Relaxed structures from a DFT study of one Ag atom on free-standing graphene with a 21.8° tilt boundary of pentagons and heptagons

They can include metastable forms and reference structures, such as a clean host or a free molecule. Learned potentials proposed many of the starting structures, and made any amorphous part.

A slab (AgC96, net moment 1 μB), relaxed in r2SCAN+rVV10:
97
Lattice="13.051 0 0 0 19.346 0 0 0 14" pbc="T T F"
C 2.33 8.561 5.52
C 8.856 8.56 5.524
C 0.977 8.948 5.531
C 7.503 8.947 5.532
C 3.182 9.667 5.512
C 4.569 9.666 5.548
C 9.708 9.666 5.512
C 11.094 9.666 5.549
C 0.977 10.385 5.532
C 7.502 10.384 5.53
C 2.331 10.772 5.524
C 8.856 10.771 5.519
C 1.86 6.255 5.635
C 8.385 6.253 5.648
C 0.465 6.582 5.629
C 6.991 6.581 5.632
C 4.23 7.147 5.602
C 10.756 7.146 5.614
C 2.817 7.291 5.579
C 9.342 7.289 5.59
C 6.517 7.955 5.579
C 13.042 7.955 5.579
C 5.124 8.281 5.576
C 11.649 8.28 5.58
C 5.123 11.052 5.579
C 11.648 11.052 5.577
C 6.517 11.377 5.578
C 13.042 11.378 5.58
C 2.815 12.042 5.587
C 9.341 12.043 5.579
C 4.23 12.185 5.61
C 10.755 12.186 5.604
C 0.465 12.751 5.632
C 6.99 12.751 5.627
C 1.859 13.078 5.645
C 8.384 13.078 5.635
C 3.754 4.729 5.714
C 2.333 4.932 5.705
C 8.857 4.929 5.733
C 6.074 5.506 5.683
C 12.599 5.507 5.693
C 4.69 5.799 5.663
C 11.215 5.798 5.684
C 4.689 13.533 5.674
C 11.213 13.534 5.667
C 6.073 13.826 5.686
C 12.598 13.826 5.686
C 2.331 14.402 5.722
C 8.856 14.403 5.708
C 3.753 14.603 5.733
C 10.278 14.604 5.722
C 3.269 2.37 5.847
C 1.856 2.515 5.827
C 5.619 3.076 5.808
C 4.226 3.404 5.788
C 1.396 3.861 5.766
C 7.921 3.859 5.786
C 0.013 4.154 5.765
C 6.537 4.152 5.755
C 10.279 4.726 5.754
C 0.011 15.179 5.759
C 6.537 15.18 5.752
C 1.395 15.472 5.781
C 7.921 15.473 5.765
C 4.225 15.928 5.809
C 10.749 15.929 5.808
C 5.619 16.255 5.814
C 12.144 16.255 5.824
C 8.38 16.821 5.84
C 5.106 0.713 5.916
C 3.753 1.099 5.922
C 0.962 1.382 5.88
C 7.486 1.377 5.897
C 6.091 1.704 5.87
C 12.629 1.714 5.933
C 9.791 2.37 5.946
C 8.379 2.511 5.875
C 12.147 3.079 5.856
C 10.75 3.405 5.859
C 1.854 16.819 5.856
C 3.268 16.962 5.876
C 9.793 16.963 5.877
C 6.092 17.629 5.87
C 12.619 17.623 5.906
C 0.961 17.952 5.9
C 7.487 17.955 5.876
C 3.753 18.233 5.939
C 5.106 18.619 5.924
C 1.515 19.338 5.925
C 2.901 19.339 5.949
C 8.038 19.34 5.938
C 10.277 18.234 5.983
C 11.631 18.61 6.013
C 9.426 19.339 6.021
C 11.639 0.713 6.114
C 10.27 1.101 6.078
Ag 11.789 0.669 8.488

A slab (AgC96, net moment 1 μB), relaxed in r2SCAN+rVV10:
97
Lattice="13.051 0 0 0 19.346 0 0 0 14" pbc="T T F"
C 11.206 5.81 5.645
C 1.851 6.266 5.637
C 8.376 6.266 5.627
C 0.457 6.593 5.632
C 6.982 6.593 5.627
C 4.222 7.158 5.623
C 10.747 7.158 5.617
C 2.808 7.301 5.611
C 9.333 7.301 5.603
C 6.509 7.966 5.611
C 13.034 7.966 5.614
C 5.115 8.292 5.616
C 11.64 8.292 5.615
C 2.322 8.572 5.587
C 8.848 8.573 5.583
C 0.969 8.959 5.597
C 7.494 8.959 5.594
C 3.174 9.676 5.592
C 4.561 9.677 5.612
C 9.7 9.677 5.592
C 11.086 9.677 5.614
C 0.969 10.395 5.611
C 7.495 10.396 5.612
C 2.322 10.781 5.609
C 8.848 10.783 5.613
C 5.116 11.061 5.641
C 11.641 11.062 5.646
C 6.509 11.388 5.647
C 13.034 11.387 5.648
C 5.611 3.087 5.731
C 12.136 3.088 5.744
C 4.217 3.415 5.728
C 10.741 3.414 5.729
C 1.387 3.871 5.715
C 7.912 3.869 5.698
C 0.003 4.164 5.699
C 6.529 4.162 5.691
C 3.745 4.739 5.682
C 10.27 4.739 5.672
C 2.323 4.941 5.678
C 8.848 4.94 5.664
C 6.065 5.517 5.655
C 12.59 5.517 5.657
C 4.681 5.81 5.651
C 2.809 12.051 5.652
C 9.334 12.053 5.663
C 4.222 12.195 5.664
C 10.748 12.196 5.677
C 0.457 12.759 5.686
C 6.983 12.761 5.687
C 1.851 13.086 5.689
C 8.377 13.088 5.702
C 4.682 13.542 5.703
C 11.207 13.543 5.726
C 6.065 13.836 5.717
C 12.591 13.835 5.729
C 2.325 14.41 5.729
C 3.746 14.613 5.731
C 1.507 0.005 5.836
C 2.893 0.004 5.841
C 5.098 0.723 5.815
C 3.745 1.109 5.823
C 0.953 1.39 5.81
C 7.479 1.387 5.786
C 6.084 1.714 5.774
C 12.611 1.72 5.815
C 3.26 2.38 5.775
C 9.785 2.38 5.781
C 1.846 2.523 5.767
C 8.371 2.521 5.752
C 8.849 14.413 5.757
C 10.271 14.616 5.774
C 0.005 15.189 5.771
C 6.529 15.191 5.758
C 1.388 15.482 5.764
C 7.913 15.484 5.782
C 4.218 15.938 5.768
C 10.742 15.939 5.845
C 5.611 16.267 5.78
C 12.139 16.264 5.834
C 1.848 16.828 5.788
C 8.371 16.832 5.838
C 3.261 16.973 5.796
C 6.084 17.639 5.809
C 0.954 17.961 5.819
C 7.478 17.967 5.835
C 3.745 18.245 5.831
C 5.098 18.631 5.823
C 8.03 0.004 5.851
C 9.418 0.005 5.923
C 11.623 0.734 5.915
C 10.269 1.11 5.877
C 9.783 16.974 5.901
C 12.62 17.631 5.88
C 10.262 18.245 5.997
C 11.63 18.634 6.031
Ag 11.78 18.738 8.417

A slab (AgC96, net moment 1 μB), relaxed in r2SCAN+rVV10:
97
Lattice="13.051 0 0 0 19.346 0 0 0 14" pbc="T T F"
C 4.23 7.148 5.649
C 2.816 7.292 5.642
C 6.516 7.955 5.649
C 13.041 7.956 5.65
C 5.123 8.281 5.648
C 2.33 8.562 5.632
C 8.856 8.561 5.634
C 0.977 8.948 5.639
C 7.502 8.947 5.639
C 3.182 9.667 5.637
C 4.569 9.666 5.648
C 9.707 9.666 5.636
C 11.094 9.666 5.648
C 0.976 10.384 5.649
C 7.502 10.384 5.645
C 2.33 10.771 5.649
C 8.855 10.77 5.643
C 6.091 1.703 5.748
C 3.269 2.369 5.723
C 1.856 2.514 5.722
C 5.619 3.076 5.715
C 4.226 3.404 5.7
C 1.396 3.86 5.701
C 7.92 3.858 5.722
C 0.013 4.154 5.712
C 6.537 4.152 5.699
C 3.753 4.729 5.675
C 10.279 4.727 5.719
C 2.332 4.932 5.675
C 8.856 4.929 5.705
C 6.073 5.506 5.673
C 12.598 5.508 5.684
C 4.689 5.8 5.663
C 11.215 5.799 5.686
C 1.859 6.256 5.656
C 8.384 6.254 5.67
C 0.465 6.583 5.66
C 6.991 6.582 5.661
C 10.755 7.147 5.661
C 9.341 7.29 5.653
C 11.649 8.281 5.653
C 5.122 11.051 5.665
C 11.648 11.051 5.664
C 6.516 11.376 5.665
C 13.041 11.376 5.668
C 2.815 12.041 5.676
C 9.34 12.041 5.667
C 4.229 12.184 5.682
C 10.755 12.184 5.675
C 0.464 12.749 5.69
C 6.99 12.749 5.684
C 1.858 13.076 5.697
C 8.383 13.076 5.687
C 4.689 13.532 5.705
C 11.213 13.532 5.699
C 6.072 13.825 5.706
C 12.598 13.825 5.708
C 2.33 14.401 5.726
C 8.855 14.402 5.712
C 3.753 14.602 5.728
C 10.277 14.603 5.719
C 0.011 15.178 5.737
C 6.536 15.18 5.728
C 1.394 15.472 5.748
C 7.92 15.473 5.731
C 5.618 16.255 5.75
C 5.105 0.712 5.763
C 3.753 1.098 5.76
C 0.962 1.381 5.762
C 7.485 1.376 5.781
C 12.628 1.712 5.82
C 9.791 2.369 5.833
C 8.378 2.51 5.775
C 12.147 3.078 5.77
C 10.75 3.404 5.779
C 4.225 15.928 5.752
C 10.749 15.928 5.756
C 12.144 16.254 5.764
C 1.854 16.82 5.775
C 8.379 16.821 5.763
C 3.268 16.963 5.777
C 9.792 16.962 5.788
C 6.092 17.629 5.765
C 12.619 17.623 5.809
C 0.961 17.953 5.796
C 7.486 17.955 5.774
C 3.753 18.234 5.791
C 5.106 18.62 5.78
C 1.515 19.338 5.792
C 2.901 19.339 5.787
C 8.037 19.34 5.812
C 10.27 1.099 5.935
C 10.277 18.234 5.854
C 11.631 18.611 5.885
C 9.426 19.339 5.879
C 11.637 0.711 5.976
Ag 11.784 0.658 8.368

A slab (AgC96, net moment 1 μB), relaxed in r2SCAN+rVV10:
97
Lattice="13.051 0 0 0 19.346 0 0 0 14" pbc="T T F"
C 9.406 -0.001 5.723
C 10.259 1.103 5.747
C 9.771 16.968 5.745
C 10.256 18.239 5.713
C 11.609 18.626 5.733
C 1.499 0.013 5.81
C 2.885 0.004 5.784
C 8.02 -0.001 5.752
C 5.088 0.718 5.775
C 11.612 0.717 5.758
C 3.736 1.106 5.773
C 0.942 1.391 5.796
C 7.467 1.384 5.777
C 6.074 1.71 5.785
C 12.598 1.711 5.79
C 3.249 2.377 5.792
C 9.774 2.374 5.78
C 1.836 2.522 5.8
C 8.36 2.517 5.789
C 5.6 3.083 5.801
C 12.124 3.083 5.804
C 4.206 3.412 5.805
C 10.73 3.41 5.805
C 1.376 3.868 5.811
C 7.901 3.865 5.811
C 6.518 4.159 5.815
C 13.043 4.159 5.816
C 3.734 4.737 5.819
C 10.259 4.735 5.825
C 2.312 4.939 5.819
C 8.837 4.937 5.827
C 6.053 5.513 5.83
C 12.578 5.513 5.827
C 4.67 5.807 5.829
C 11.195 5.806 5.835
C 1.839 6.263 5.826
C 8.364 6.261 5.845
C 0.445 6.589 5.83
C 6.971 6.589 5.845
C 4.21 7.155 5.834
C 10.736 7.154 5.848
C 2.796 7.298 5.83
C 13.022 7.962 5.835
C 5.104 8.287 5.841
C 11.629 8.287 5.845
C 2.311 8.568 5.83
C 0.957 8.954 5.831
C 3.163 9.672 5.832
C 4.549 9.672 5.839
C 0.957 10.389 5.831
C 2.311 10.776 5.831
C 5.104 11.056 5.839
C 11.629 11.056 5.839
C 6.496 11.382 5.845
C 13.022 11.382 5.831
C 2.796 12.046 5.831
C 9.321 12.046 5.842
C 4.21 12.189 5.833
C 10.735 12.189 5.833
C 0.445 12.754 5.827
C 6.97 12.754 5.831
C 1.839 13.081 5.827
C 8.364 13.082 5.826
C 4.67 13.537 5.828
C 11.194 13.537 5.817
C 6.053 13.83 5.822
C 12.578 13.831 5.82
C 2.312 14.405 5.825
C 8.835 14.406 5.802
C 3.734 14.608 5.825
C 10.257 14.607 5.798
C 6.517 15.184 5.804
C 13.041 15.184 5.815
C 1.376 15.475 5.822
C 7.9 15.478 5.79
C 4.207 15.932 5.813
C 10.727 15.932 5.774
C 5.6 16.261 5.8
C 12.121 16.259 5.788
C 1.84 16.818 5.831
C 8.358 16.826 5.764
C 3.25 16.968 5.813
C 6.073 17.634 5.786
C 12.586 17.631 5.785
C 7.465 17.96 5.765
C 3.735 18.241 5.797
C 5.087 18.627 5.787
C 9.322 7.297 5.859
C 6.496 7.961 5.853
C 8.836 8.567 5.874
C 7.483 8.954 5.868
C 9.688 9.672 5.871
C 11.075 9.672 5.852
C 7.482 10.389 5.863
C 8.836 10.776 5.865
C 0.937 17.96 5.868
Ag 0.965 18.194 8.287

A slab (C96), relaxed in r2SCAN+rVV10:
96
Lattice="13.051 0 0 0 19.346 0 0 0 14" pbc="T T F"
C 2.33 8.562 6.949
C 8.856 8.562 6.946
C 7.502 8.948 6.95
C 9.707 9.666 6.947
C 5.107 0.711 7.035
C 11.633 0.711 7.044
C 3.754 1.098 7.035
C 10.279 1.098 7.047
C 0.961 1.378 7.022
C 7.487 1.378 7.026
C 6.093 1.704 7.021
C 12.619 1.704 7.024
C 3.269 2.368 7.015
C 9.794 2.368 7.025
C 1.854 2.511 7.01
C 8.38 2.511 7.016
C 5.619 3.076 7.004
C 12.145 3.077 7.008
C 4.226 3.404 7
C 10.751 3.404 7.007
C 1.395 3.859 6.993
C 7.921 3.859 6.997
C 0.011 4.152 6.991
C 6.537 4.152 6.991
C 3.753 4.729 6.981
C 10.279 4.729 6.986
C 2.331 4.931 6.979
C 8.856 4.931 6.983
C 6.073 5.507 6.975
C 12.598 5.507 6.976
C 4.689 5.8 6.971
C 11.215 5.8 6.974
C 1.859 6.255 6.965
C 8.384 6.255 6.967
C 0.465 6.583 6.965
C 6.99 6.583 6.965
C 4.23 7.148 6.96
C 10.755 7.148 6.962
C 2.816 7.291 6.956
C 9.341 7.291 6.956
C 6.516 7.956 6.958
C 13.042 7.956 6.959
C 5.123 8.281 6.959
C 11.648 8.281 6.959
C 0.977 8.948 6.953
C 3.182 9.666 6.951
C 4.568 9.666 6.959
C 11.094 9.666 6.957
C 0.977 10.384 6.959
C 7.502 10.384 6.954
C 2.33 10.771 6.958
C 8.856 10.771 6.952
C 5.123 11.051 6.97
C 11.648 11.051 6.969
C 6.516 11.377 6.97
C 13.042 11.377 6.972
C 2.816 12.041 6.976
C 9.341 12.041 6.972
C 4.23 12.184 6.981
C 10.755 12.184 6.979
C 0.465 12.75 6.987
C 6.99 12.75 6.985
C 1.859 13.077 6.991
C 8.384 13.077 6.988
C 4.689 13.532 6.998
C 11.215 13.532 6.997
C 6.073 13.825 7
C 12.598 13.825 7.001
C 2.331 14.402 7.009
C 8.856 14.402 7.007
C 3.753 14.604 7.011
C 10.279 14.604 7.011
C 0.011 15.18 7.017
C 6.537 15.18 7.016
C 1.395 15.473 7.02
C 7.921 15.473 7.02
C 4.226 15.928 7.026
C 10.751 15.928 7.028
C 5.619 16.256 7.027
C 12.145 16.256 7.029
C 1.854 16.821 7.031
C 8.38 16.821 7.034
C 3.268 16.964 7.036
C 9.794 16.964 7.041
C 6.093 17.629 7.034
C 12.619 17.629 7.037
C 0.961 17.954 7.034
C 7.487 17.954 7.036
C 3.754 18.235 7.045
C 5.107 18.621 7.041
C 11.633 18.621 7.049
C 1.516 19.339 7.034
C 2.902 19.339 7.042
C 8.041 19.339 7.04
C 10.279 18.235 7.054
C 9.428 19.339 7.053
